Relaxed structures from a DFT study of Ta on Ru's site at the I1 stacking fault on (0001) in Ru (P63/mmc)

They can include metastable forms and reference structures, such as a clean host or a free molecule. Learned potentials proposed many of the starting structures, and made any amorphous part.

A guest at one site (Ru131Ta), relaxed in r2SCAN:
132
Lattice="8.1128 -4.6839 0 0 9.3679 0 -1.3521 0.7807 23.4827" pbc="T T T"
Ru 6.768 -3.907 2.105
Ru 2.711 -1.566 2.103
Ru 5.417 -1.566 2.102
Ru 1.359 0.777 2.113
Ru 4.064 0.777 2.103
Ru 6.769 0.776 2.105
Ru 0.007 3.118 2.105
Ru 2.712 3.119 2.103
Ru 5.415 3.119 2.103
Ru 1.359 5.461 2.103
Ru 4.064 5.46 2.105
Ru 0.008 7.802 2.103
Ru 4.063 -2.346 4.24
Ru 6.766 -2.345 4.244
Ru 0.006 -0.003 4.242
Ru 2.712 -0.004 4.24
Ru 5.416 -0.004 4.24
Ru 1.358 2.338 4.242
Ru 4.063 2.338 4.244
Ru 6.766 2.337 4.24
Ru 0.006 4.683 4.24
Ru 2.712 4.682 4.24
Ru 5.413 4.68 4.24
Ru 1.358 7.022 4.244
Ru 6.763 -3.901 6.364
Ru 5.417 -1.566 6.376
Ru 1.359 0.777 6.382
Ru 4.067 0.781 6.365
Ru 6.767 0.777 6.375
Ru 0 3.119 6.364
Ru 2.717 3.119 6.364
Ru 5.413 3.118 6.375
Ru 1.359 5.463 6.375
Ru 4.063 5.461 6.375
Ru 0.009 7.797 6.364
Ru 2.709 7.797 6.365
Ru 4.061 -2.343 8.478
Ru 6.771 -2.348 8.489
Ru 2.722 -0.01 8.466
Ru 5.412 -0.004 8.478
Ru 4.056 2.337 8.488
Ru 6.765 2.341 8.478
Ru 1.356 2.356 8.467
Ru 0.007 4.68 8.478
Ru 2.707 4.68 8.478
Ru 5.415 4.68 8.478
Ru 1.356 7.029 8.488
Ru -0.01 9.358 8.467
Ru 5.409 -1.561 10.656
Ta 1.352 0.781 10.656
Ru 4.103 0.782 10.657
Ru 6.76 0.779 10.656
Ru 5.409 3.123 10.656
Ru -0.023 3.164 10.656
Ru 2.729 3.165 10.656
Ru 1.352 5.465 10.656
Ru 4.057 5.466 10.656
Ru 6.714 5.464 10.656
Ru -0.025 7.764 10.656
Ru 2.727 7.766 10.657
Ru 5.406 -3.119 12.835
Ru 4.046 -0.775 12.824
Ru 6.756 -0.78 12.835
Ru -0.018 1.572 12.847
Ru 2.715 1.571 12.846
Ru 5.402 1.565 12.835
Ru 1.348 3.9 12.825
Ru 4.052 3.904 12.835
Ru 6.761 3.908 12.825
Ru -0.003 6.249 12.835
Ru 2.698 6.249 12.835
Ru 1.349 8.573 12.846
Ru 2.705 -1.558 14.949
Ru 5.4 -1.557 14.937
Ru 1.346 0.784 14.93
Ru 4.054 0.779 14.949
Ru 6.754 0.784 14.938
Ru -0.005 3.132 14.948
Ru 2.695 3.132 14.949
Ru 5.404 3.127 14.938
Ru 1.346 5.466 14.938
Ru 4.05 5.469 14.938
Ru 6.75 5.464 14.948
Ru -0.013 7.81 14.949
Ru 5.401 -3.119 17.073
Ru 1.346 -0.777 17.071
Ru 4.051 -0.778 17.069
Ru 6.754 -0.776 17.073
Ru -0.008 1.566 17.073
Ru 2.698 1.565 17.071
Ru 5.404 1.566 17.073
Ru 1.346 3.907 17.068
Ru 4.051 3.909 17.073
Ru 6.754 3.907 17.068
Ru -0.007 6.247 17.073
Ru 2.698 6.247 17.073
Ru 6.753 -3.9 19.209
Ru 2.697 -1.557 19.208
Ru 5.4 -1.557 19.211
Ru 1.345 0.785 19.2
Ru 4.049 0.784 19.208
Ru 6.753 0.785 19.208
Ru -0.007 3.127 19.209
Ru 2.697 3.128 19.21
Ru 5.402 3.127 19.21
Ru 1.346 5.468 19.21
Ru 4.049 5.469 19.208
Ru -0.008 7.811 19.21
Ru 5.407 -3.121 21.334
Ru 1.35 -0.778 21.336
Ru 4.054 -0.779 21.335
Ru 6.759 -0.78 21.334
Ru -0.001 1.562 21.334
Ru 2.701 1.562 21.336
Ru 5.406 1.562 21.337
Ru 1.351 3.904 21.334
Ru 4.054 3.904 21.335
Ru 6.76 3.904 21.334
Ru -0.002 6.247 21.335
Ru 2.702 6.247 21.337
Ru 2.706 -1.562 23.461
Ru 5.411 -1.563 23.461
Ru -1.349 0.78 23.46
Ru 1.354 0.78 23.461
Ru 4.058 0.779 23.461
Ru 0.002 3.12 23.46
Ru 2.705 3.122 23.461
Ru 5.411 3.122 23.461
Ru -1.35 5.463 23.459
Ru 1.354 5.463 23.461
Ru 4.059 5.464 23.459
Ru 0.001 7.806 23.461

A guest at one site (Ru131Ta), relaxed in r2SCAN:
132
Lattice="8.1128 -4.6839 0 0 9.3679 0 -1.3521 0.7807 23.4827" pbc="T T T"
Ru 6.769 -3.908 2.104
Ru 2.712 -1.566 2.099
Ru 5.414 -1.565 2.099
Ru 1.359 0.776 2.105
Ru 4.063 0.777 2.104
Ru 6.767 0.778 2.099
Ru 0.006 3.119 2.106
Ru 2.712 3.119 2.105
Ru 5.417 3.118 2.099
Ru 1.36 5.459 2.104
Ru 4.064 5.462 2.098
Ru 0.006 7.801 2.098
Ru 6.759 -2.354 4.229
Ru 4.062 -2.346 4.239
Ru 2.721 -0.006 4.23
Ru 5.413 -0.003 4.244
Ru 4.07 2.33 4.23
Ru 6.767 2.339 4.239
Ru 0.01 4.691 4.229
Ru 2.707 4.691 4.23
Ru 5.416 4.681 4.243
Ru 1.359 7.021 4.243
Ru -0.005 9.362 4.23
Ru 1.359 2.338 4.255
Ru 6.772 -3.904 6.378
Ru 5.413 -1.564 6.372
Ru 1.358 0.761 6.354
Ru 4.058 0.779 6.377
Ru 6.766 0.778 6.372
Ru -0.006 3.126 6.353
Ru 2.724 3.127 6.354
Ru 5.416 3.12 6.373
Ru 1.358 5.455 6.378
Ru 4.064 5.462 6.371
Ru 0.006 7.801 6.371
Ru 2.71 7.801 6.373
Ru 6.743 -2.353 8.487
Ru 4.061 -2.344 8.489
Ru 2.728 -0.018 8.487
Ru 5.413 -0.003 8.482
Ta 1.356 2.34 8.512
Ru 4.084 2.33 8.487
Ru 6.765 2.339 8.489
Ru 0.001 4.705 8.487
Ru 2.713 4.706 8.487
Ru 5.413 4.681 8.482
Ru 1.357 7.024 8.482
Ru -0.015 9.349 8.487
Ru 6.77 -3.9 10.656
Ru 5.419 -1.547 10.662
Ru 1.348 0.733 10.699
Ru 4.049 0.785 10.658
Ru 6.753 0.764 10.662
Ru -0.036 3.144 10.699
Ru 2.743 3.15 10.699
Ru 5.397 3.135 10.662
Ru 4.061 5.449 10.66
Ru 1.354 5.455 10.656
Ru 0.016 7.811 10.66
Ru 2.688 7.811 10.662
Ru 5.405 -3.12 12.833
Ru 4.051 -0.777 12.832
Ru 6.752 -0.775 12.839
Ru -0.007 1.561 12.835
Ru 2.702 1.563 12.835
Ru 5.403 1.564 12.832
Ru 1.349 3.909 12.835
Ru 4.057 3.908 12.839
Ru 6.758 3.907 12.833
Ru -0.004 6.247 12.833
Ru 2.7 6.246 12.833
Ru 1.348 8.584 12.839
Ru 6.757 -3.898 14.936
Ru 5.401 -1.558 14.936
Ru 1.346 0.786 14.944
Ru 4.048 0.785 14.935
Ru 6.754 0.786 14.936
Ru -0.006 3.126 14.944
Ru 2.697 3.125 14.944
Ru 5.404 3.127 14.937
Ru 1.346 5.466 14.936
Ru 4.051 5.47 14.937
Ru -0.007 7.808 14.937
Ru 2.699 7.808 14.937
Ru 5.402 -3.119 17.071
Ru 1.346 -0.778 17.068
Ru 4.051 -0.777 17.07
Ru 6.754 -0.777 17.07
Ru -0.008 1.565 17.07
Ru 2.7 1.564 17.07
Ru 5.402 1.564 17.07
Ru 1.345 3.909 17.07
Ru 4.051 3.907 17.068
Ru 6.754 3.908 17.069
Ru -0.006 6.249 17.071
Ru 2.697 6.249 17.069
Ru 6.753 -3.9 19.206
Ru 2.697 -1.557 19.207
Ru 5.401 -1.557 19.205
Ru 1.345 0.785 19.205
Ru 4.048 0.785 19.206
Ru 6.753 0.785 19.205
Ru -0.007 3.127 19.206
Ru 2.698 3.127 19.205
Ru 5.401 3.127 19.207
Ru 1.345 5.469 19.206
Ru 4.05 5.469 19.205
Ru -0.007 7.81 19.205
Ru 5.407 -3.121 21.333
Ru 1.35 -0.779 21.331
Ru 4.054 -0.779 21.332
Ru 6.76 -0.781 21.331
Ru -0.002 1.564 21.33
Ru 2.702 1.563 21.332
Ru 5.406 1.562 21.332
Ru 1.349 3.904 21.33
Ru 4.054 3.904 21.331
Ru 6.759 3.905 21.332
Ru -0.002 6.246 21.333
Ru 2.702 6.246 21.332
Ru 2.706 -1.563 23.457
Ru 5.411 -1.563 23.457
Ru -1.35 0.781 23.457
Ru 1.355 0.78 23.458
Ru 4.057 0.78 23.456
Ru 0.002 3.122 23.468
Ru 2.706 3.12 23.458
Ru 5.411 3.122 23.457
Ru -1.349 5.463 23.457
Ru 1.353 5.463 23.457
Ru 4.059 5.464 23.456
Ru 0.002 7.804 23.456

A guest at one site (Ru131Ta), relaxed in r2SCAN:
132
Lattice="8.1128 -4.6839 0 0 9.3679 0 -1.3521 0.7807 23.4827" pbc="T T T"
Ru 6.76 -3.901 2.092
Ru 5.416 -1.566 2.102
Ru 1.36 0.776 2.119
Ru 4.071 0.784 2.092
Ru 6.768 0.776 2.099
Ru -0.002 3.122 2.092
Ru 2.722 3.122 2.091
Ru 5.415 3.119 2.101
Ru 1.359 5.461 2.101
Ru 4.064 5.46 2.099
Ru 0.009 7.792 2.091
Ru 2.709 7.792 2.092
Ru 4.064 -2.344 4.241
Ru 6.768 -2.346 4.244
Ru 2.727 -0.013 4.214
Ru 5.415 -0.006 4.241
Ru 4.06 2.338 4.245
Ru 6.765 2.34 4.24
Ru 1.36 2.358 4.215
Ru 0.008 4.682 4.241
Ru 2.708 4.682 4.24
Ru 5.415 4.678 4.241
Ru 1.358 7.025 4.245
Ru -0.01 9.353 4.215
Ru 5.414 -1.564 6.378
Ta 1.358 0.777 6.393
Ru 4.086 0.786 6.38
Ru 6.767 0.777 6.382
Ru -0.014 3.135 6.379
Ru 2.731 3.134 6.379
Ru 5.416 3.12 6.379
Ru 1.358 5.46 6.379
Ru 4.063 5.461 6.382
Ru 6.743 5.47 6.379
Ru 0.003 7.778 6.379
Ru 2.714 7.778 6.38
Ru 4.064 -2.343 8.492
Ru 6.768 -2.346 8.489
Ru 2.726 -0.013 8.517
Ru 5.413 -0.006 8.492
Ru 4.058 2.338 8.488
Ru 6.762 2.34 8.493
Ru 1.357 2.362 8.516
Ru 0.007 4.684 8.492
Ru 2.706 4.684 8.493
Ru 5.412 4.678 8.492
Ru 1.356 7.027 8.488
Ru -0.015 9.354 8.516
Ru 1.35 0.782 10.629
Ru 6.753 -3.898 10.677
Ru 5.409 -1.562 10.66
Ru 4.067 0.786 10.679
Ru 6.76 0.782 10.666
Ru -0.008 3.127 10.677
Ru 2.714 3.13 10.677
Ru 5.408 3.121 10.659
Ru 1.353 5.466 10.659
Ru 4.055 5.465 10.666
Ru -0.002 7.795 10.677
Ru 2.705 7.795 10.679
Ru 5.404 -3.121 12.832
Ru 1.348 -0.774 12.835
Ru 4.052 -0.778 12.832
Ru 6.757 -0.778 12.832
Ru -0.001 1.562 12.835
Ru 2.696 1.561 12.835
Ru 5.404 1.564 12.832
Ru 1.348 3.905 12.833
Ru 4.053 3.906 12.832
Ru 6.757 3.906 12.833
Ru -0.004 6.247 12.832
Ru 2.699 6.248 12.832
Ru 6.755 -3.899 14.94
Ru 2.697 -1.558 14.939
Ru 5.402 -1.558 14.935
Ru 1.345 0.785 14.936
Ru 4.05 0.785 14.939
Ru 6.754 0.784 14.936
Ru -0.007 3.126 14.94
Ru 2.698 3.126 14.939
Ru 5.403 3.127 14.935
Ru 1.346 5.467 14.935
Ru 4.05 5.469 14.936
Ru -0.006 7.81 14.939
Ru 5.402 -3.119 17.068
Ru 1.346 -0.776 17.068
Ru 4.051 -0.777 17.066
Ru 6.754 -0.777 17.068
Ru -0.005 1.564 17.069
Ru 2.697 1.565 17.068
Ru 5.403 1.565 17.068
Ru 1.346 3.907 17.066
Ru 4.05 3.907 17.067
Ru 6.754 3.907 17.066
Ru -0.007 6.249 17.067
Ru 2.699 6.249 17.068
Ru 6.755 -3.899 19.204
Ru 2.697 -1.557 19.204
Ru 5.401 -1.557 19.202
Ru 1.344 0.785 19.201
Ru 4.049 0.785 19.204
Ru 6.754 0.785 19.203
Ru -0.007 3.125 19.204
Ru 2.697 3.127 19.204
Ru 5.402 3.127 19.201
Ru 1.345 5.468 19.201
Ru 4.049 5.469 19.203
Ru -0.007 7.811 19.204
Ru 5.407 -3.121 21.329
Ru 1.349 -0.779 21.329
Ru 4.055 -0.78 21.329
Ru 6.759 -0.78 21.329
Ru -0.001 1.562 21.337
Ru 2.701 1.564 21.329
Ru 5.407 1.562 21.33
Ru 1.351 3.903 21.329
Ru 4.054 3.905 21.329
Ru 6.76 3.905 21.329
Ru -0.002 6.247 21.329
Ru 2.703 6.247 21.33
Ru 2.707 -1.564 23.454
Ru 5.411 -1.563 23.457
Ru -1.35 0.78 23.459
Ru 1.354 0.78 23.458
Ru 4.06 0.779 23.454
Ru 0.002 3.121 23.459
Ru 2.706 3.12 23.458
Ru 5.41 3.121 23.453
Ru -1.351 5.465 23.453
Ru 1.355 5.464 23.453
Ru 4.057 5.463 23.453
Ru 0.003 7.806 23.458

A guest at one site (Ru131Ta), relaxed in r2SCAN:
132
Lattice="8.1128 -4.6839 0 0 9.3679 0 -1.3521 0.7807 23.4827" pbc="T T T"
Ru 5.415 -1.565 2.108
Ta 1.36 0.776 2.111
Ru 4.09 0.786 2.108
Ru 6.768 0.776 2.108
Ru -0.014 3.136 2.107
Ru 2.733 3.136 2.108
Ru 5.417 3.119 2.107
Ru 1.359 5.459 2.107
Ru 4.064 5.461 2.108
Ru 6.742 5.47 2.107
Ru 0.003 7.775 2.108
Ru 2.716 7.775 2.108
Ru 6.769 -2.347 4.248
Ru 4.06 2.337 4.248
Ru 1.358 7.025 4.248
Ru 4.064 -2.345 4.256
Ru 2.728 -0.013 4.278
Ru 5.415 -0.005 4.256
Ru 6.765 2.339 4.255
Ru 1.359 2.357 4.277
Ru 0.009 4.681 4.255
Ru 2.709 4.682 4.255
Ru 5.415 4.678 4.255
Ru -0.009 9.354 4.277
Ru 6.761 -3.899 6.395
Ru 5.416 -1.565 6.385
Ru 1.359 0.777 6.375
Ru 4.07 0.785 6.396
Ru 6.768 0.776 6.39
Ru -0.004 3.12 6.395
Ru 2.72 3.12 6.397
Ru 5.414 3.119 6.385
Ru 1.358 5.461 6.385
Ru 4.064 5.46 6.39
Ru 0.01 7.794 6.397
Ru 2.707 7.793 6.396
Ru 4.062 -2.345 8.495
Ru 6.766 -2.345 8.492
Ru 0.003 -0.002 8.491
Ru 2.709 -0.003 8.491
Ru 5.414 -0.003 8.495
Ru 1.356 2.34 8.491
Ru 4.061 2.34 8.491
Ru 6.765 2.339 8.495
Ru 0.005 4.682 8.495
Ru 2.709 4.682 8.495
Ru 5.412 4.681 8.495
Ru 1.356 7.023 8.491
Ru 1.355 0.779 10.648
Ru 2.703 -1.561 10.663
Ru 5.408 -1.561 10.664
Ru 4.056 0.781 10.663
Ru 6.762 0.78 10.659
Ru 0 3.124 10.663
Ru 2.704 3.122 10.663
Ru 5.409 3.124 10.661
Ru 1.351 5.463 10.661
Ru 4.057 5.464 10.659
Ru 6.76 5.464 10.663
Ru 0 7.807 10.663
Ru 5.405 -3.121 12.828
Ru 1.347 -0.777 12.828
Ru 4.053 -0.778 12.827
Ru 6.757 -0.778 12.828
Ru -0.003 1.563 12.828
Ru 2.699 1.564 12.828
Ru 5.404 1.563 12.829
Ru 1.349 3.906 12.828
Ru 4.051 3.905 12.828
Ru 6.756 3.905 12.828
Ru -0.004 6.249 12.828
Ru 2.7 6.248 12.829
Ru 6.756 -3.898 14.932
Ru 2.697 -1.557 14.932
Ru 5.402 -1.558 14.931
Ru 1.344 0.785 14.931
Ru 4.049 0.784 14.932
Ru 6.754 0.784 14.931
Ru -0.007 3.124 14.932
Ru 2.697 3.126 14.932
Ru 5.403 3.127 14.931
Ru 1.346 5.468 14.931
Ru 4.05 5.468 14.931
Ru -0.006 7.811 14.932
Ru 5.403 -3.118 17.061
Ru 4.05 -0.777 17.06
Ru 6.754 -0.778 17.061
Ru -0.005 1.564 17.071
Ru 2.697 1.566 17.061
Ru 5.402 1.564 17.062
Ru 1.346 3.906 17.06
Ru 4.049 3.907 17.06
Ru 6.755 3.907 17.06
Ru -0.007 6.25 17.06
Ru 2.698 6.249 17.062
Ru 1.344 8.591 17.061
Ru 6.753 -3.899 19.201
Ru 5.401 -1.557 19.2
Ru 1.346 0.784 19.2
Ru 4.05 0.785 19.196
Ru 6.753 0.786 19.196
Ru -0.007 3.127 19.201
Ru 2.697 3.126 19.2
Ru 5.401 3.126 19.195
Ru 1.346 5.47 19.195
Ru 4.048 5.469 19.196
Ru -0.007 7.811 19.2
Ru 2.697 7.81 19.196
Ru 5.4 -3.114 21.317
Ru 4.055 -0.78 21.329
Ru 6.749 -0.778 21.317
Ru -0.003 1.563 21.34
Ru 2.709 1.571 21.317
Ru 5.406 1.563 21.325
Ru 1.361 3.906 21.317
Ru 4.054 3.905 21.328
Ru 6.762 3.894 21.317
Ru -0.002 6.247 21.328
Ru 2.702 6.247 21.325
Ru 1.346 8.578 21.317
Ru 1.369 0.771 23.432
Ru 0.002 3.14 23.433
Ru 6.747 5.454 23.433
Ru 2.708 -1.561 23.453
Ru 5.412 -1.564 23.46
Ru 4.058 0.777 23.453
Ru 2.704 3.12 23.46
Ru 5.408 3.123 23.453
Ru -1.349 5.465 23.454
Ru 1.352 5.465 23.453
Ru 4.058 5.461 23.454
Ru 0.002 7.808 23.46

A guest at one site (Ru131Ta), relaxed in r2SCAN:
132
Lattice="8.1128 -4.6839 0 0 9.3679 0 -1.3521 0.7807 23.4827" pbc="T T T"
Ru 6.751 -3.898 2.14
Ru 2.71 -1.565 2.11
Ru 5.414 -1.567 2.115
Ru 1.377 0.787 2.139
Ru 4.064 0.779 2.115
Ru 6.771 0.775 2.116
Ru 0.007 3.117 2.109
Ru 2.714 3.117 2.116
Ru 5.418 3.119 2.109
Ru 1.357 5.459 2.115
Ru 4.064 5.463 2.115
Ru 0.007 7.782 2.139
Ru 0.007 -0.004 4.238
Ru 4.062 -2.345 4.253
Ru 6.771 -2.336 4.264
Ru 2.718 -0.011 4.264
Ru 5.415 -0.003 4.256
Ru 1.355 2.348 4.264
Ru 4.064 2.338 4.254
Ru 6.757 2.336 4.264
Ru 0.007 4.679 4.254
Ru 2.71 4.68 4.256
Ru 5.408 4.672 4.264
Ru 1.369 7.02 4.264
Ru 6.767 -3.907 6.384
Ru 2.711 -1.565 6.386
Ru 5.414 -1.564 6.387
Ru 1.359 0.777 6.383
Ru 4.065 0.777 6.388
Ru 6.767 0.776 6.388
Ru 0.006 3.118 6.385
Ru 2.712 3.12 6.388
Ru 5.416 3.119 6.385
Ru 1.359 5.459 6.388
Ru 4.062 5.461 6.387
Ru 0.007 7.803 6.383
Ru 4.061 -2.344 8.492
Ru 6.766 -2.344 8.491
Ru 0.004 -0.002 8.484
Ru 2.709 -0.003 8.491
Ru 5.413 -0.003 8.491
Ru 1.356 2.34 8.491
Ru 4.062 2.339 8.491
Ru 6.764 2.34 8.491
Ru 0.005 4.681 8.491
Ru 2.709 4.682 8.491
Ru 5.413 4.68 8.491
Ru 1.357 7.023 8.491
Ru 6.763 -3.904 10.659
Ru 2.704 -1.561 10.658
Ru 5.408 -1.561 10.657
Ru 1.352 0.781 10.658
Ru 4.056 0.781 10.658
Ru 6.76 0.781 10.657
Ru 0.001 3.123 10.658
Ru 2.703 3.123 10.657
Ru 5.409 3.122 10.658
Ru 1.352 5.465 10.658
Ru 4.056 5.465 10.657
Ru -0.001 7.807 10.658
Ru 5.406 -3.121 12.825
Ru 1.347 -0.778 12.824
Ru 4.052 -0.778 12.825
Ru 6.756 -0.778 12.826
Ru -0.005 1.564 12.824
Ru 2.699 1.563 12.824
Ru 5.404 1.564 12.825
Ru 1.348 3.905 12.825
Ru 4.052 3.906 12.826
Ru 6.756 3.906 12.824
Ru -0.004 6.249 12.824
Ru 2.7 6.248 12.825
Ru 6.755 -3.9 14.936
Ru 2.697 -1.557 14.928
Ru 5.402 -1.558 14.928
Ru 1.345 0.784 14.929
Ru 4.05 0.784 14.929
Ru 6.754 0.784 14.928
Ru -0.008 3.126 14.929
Ru 2.698 3.126 14.928
Ru 5.402 3.128 14.929
Ru 1.346 5.468 14.929
Ru 4.05 5.468 14.928
Ru -0.006 7.811 14.929
Ru 5.401 -3.119 17.063
Ru 1.345 -0.777 17.061
Ru 4.05 -0.776 17.057
Ru 6.754 -0.778 17.061
Ru -0.006 1.565 17.063
Ru 2.699 1.565 17.057
Ru 5.402 1.564 17.056
Ru 1.347 3.908 17.056
Ru 4.051 3.908 17.061
Ru 6.755 3.906 17.063
Ru -0.006 6.248 17.057
Ru 2.697 6.249 17.057
Ru 6.753 -3.899 19.214
Ru 2.696 -1.557 19.2
Ru 5.404 -1.546 19.188
Ru 1.353 0.777 19.188
Ru 4.049 0.785 19.196
Ru 6.754 0.784 19.2
Ru -0.01 3.137 19.188
Ru 2.698 3.127 19.2
Ru 5.391 3.124 19.188
Ru 1.344 5.469 19.196
Ru 4.041 5.461 19.188
Ru 0.003 7.808 19.188
Ru 5.391 -3.112 21.304
Ru 1.348 -0.778 21.332
Ru 4.052 -0.78 21.326
Ru 6.759 -0.782 21.332
Ru 0.013 1.572 21.303
Ru 2.702 1.565 21.327
Ru 5.408 1.561 21.326
Ru 1.352 3.904 21.326
Ru 4.057 3.906 21.332
Ru 6.758 3.886 21.303
Ru -0.005 6.245 21.327
Ru 2.702 6.249 21.326
Ru 2.707 -1.563 23.461
Ru 5.406 -1.536 23.461
Ta -1.35 0.78 23.467
Ru 1.378 0.77 23.462
Ru 4.058 0.779 23.462
Ru 0.005 3.147 23.462
Ru 2.705 3.121 23.461
Ru 5.39 3.106 23.462
Ru -1.35 5.465 23.461
Ru 1.354 5.464 23.462
Ru 4.034 5.454 23.461
Ru 0.022 7.789 23.462
